Relaxed structures: Fm-3m SrS(100) on Pmmm KAuO2(010)

2 cells of SrS(100) on 2 of KAuO2(010), with [010] along [001]; the film is strained by +0.4% and −3.6% in the plane and +0.8% along its normal. The learned potential PET-MAD placed the film on the substrate, for up to three pairs of terminations. DFT then relaxed up to 6 Å on each side of the interface, with the rest of the substrate held and the rest of the film rigid, and the same atoms of each slab alone.

The interface (14 Au, 14 K, 28 O, 12 S and 12 Sr atoms), relaxed in r2SCAN+rVV10:
80
Lattice="0 5.8059 0 -6.0499 0 0 0 0 56" pbc="T T F"
K -6.045 5.803 6.947
O -4.54 1.58 8.466
O -1.503 1.58 8.47
Au -6.046 2.903 8.515
Au -3.022 2.902 8.456
O -4.539 4.225 8.469
O -1.505 4.225 8.473
K -3.022 0.001 10.118
K -6.047 0.001 10.301
O -4.537 1.575 12.001
O -1.513 1.575 12.001
Au -3.024 2.904 12.006
Au 0 2.904 12.001
O -4.538 4.232 12
O -1.513 4.232 12
K -3.025 0 13.751
K 0 0 13.751
O -4.537 1.568 15.511
O -1.512 1.568 15.511
Au -3.025 2.903 15.511
Au 0 2.903 15.511
O -4.537 4.238 15.511
O -1.512 4.238 15.511
K -3.025 0 17.27
K 0 0 17.27
O -4.537 1.568 19.03
O -1.512 1.568 19.03
Au -3.025 2.903 19.03
Au 0 2.903 19.03
O -4.537 4.238 19.03
O -1.512 4.238 19.03
K -3.025 0 20.79
K 0 0 20.79
O -4.537 1.568 22.549
O -1.512 1.568 22.549
Au -3.025 2.903 22.549
Au 0 2.903 22.549
O -4.537 4.238 22.549
O -1.512 4.238 22.549
K -3.025 0 24.309
K 0 0 24.309
O -4.543 1.576 26.068
O -1.515 1.576 26.068
Au -3.029 2.905 26.063
Au -0.004 2.905 26.069
O -4.543 4.233 26.067
O -1.515 4.233 26.067
K -3.032 0.002 27.724
K -0.008 0.006 27.958
O -4.548 1.594 29.587
O -1.526 1.591 29.589
Au -3.035 2.908 29.565
Au -0.013 2.908 29.594
O -4.548 4.223 29.587
O -1.526 4.226 29.585
K -3.073 0.006 30.969
Sr -3.842 2.969 33.935
S -0.819 2.975 33.94
S -3.798 0.067 33.981
Sr -0.752 0.072 33.997
S -3.835 2.972 36.942
Sr -0.809 2.974 36.941
Sr -3.818 0.069 36.968
S -0.793 0.071 36.962
S -3.828 0.07 39.978
Sr -0.803 0.07 39.978
Sr -3.828 2.973 39.978
S -0.803 2.973 39.978
Sr -3.828 0.07 43.014
S -0.803 0.07 43.014
S -3.828 2.973 43.014
Sr -0.803 2.973 43.014
S -3.825 0.075 46.032
Sr -0.797 0.072 46.05
Sr -3.822 2.975 46.05
S -0.8 2.978 46.032
Sr -3.824 0.072 49.008
Sr -0.799 2.975 49.008
S -0.799 0.074 49.053
S -3.824 2.977 49.053

The strained slab of Fm-3m SrS(100) alone (12 S and 12 Sr atoms), relaxed in r2SCAN+rVV10:
24
Lattice="0 5.8059 0 -6.0499 0 0 0 0 28.8" pbc="T T F"
S -3.836 0.071 6.841
S -0.811 2.975 6.842
Sr -0.81 0.071 6.888
Sr -3.837 2.974 6.889
Sr -3.836 0.071 9.846
Sr -0.813 2.974 9.849
S -0.815 0.072 9.866
S -3.839 2.975 9.867
S -3.842 0.071 12.884
Sr -0.817 0.071 12.884
Sr -3.842 2.974 12.884
S -0.817 2.974 12.884
Sr -3.842 0.071 15.92
S -0.817 0.071 15.92
S -3.842 2.974 15.92
Sr -0.817 2.974 15.92
S -3.839 0.076 18.938
S -0.814 2.979 18.938
Sr -0.811 0.073 18.956
Sr -3.836 2.976 18.956
Sr -3.838 0.072 21.914
Sr -0.813 2.975 21.914
S -0.812 0.074 21.959
S -3.837 2.977 21.959
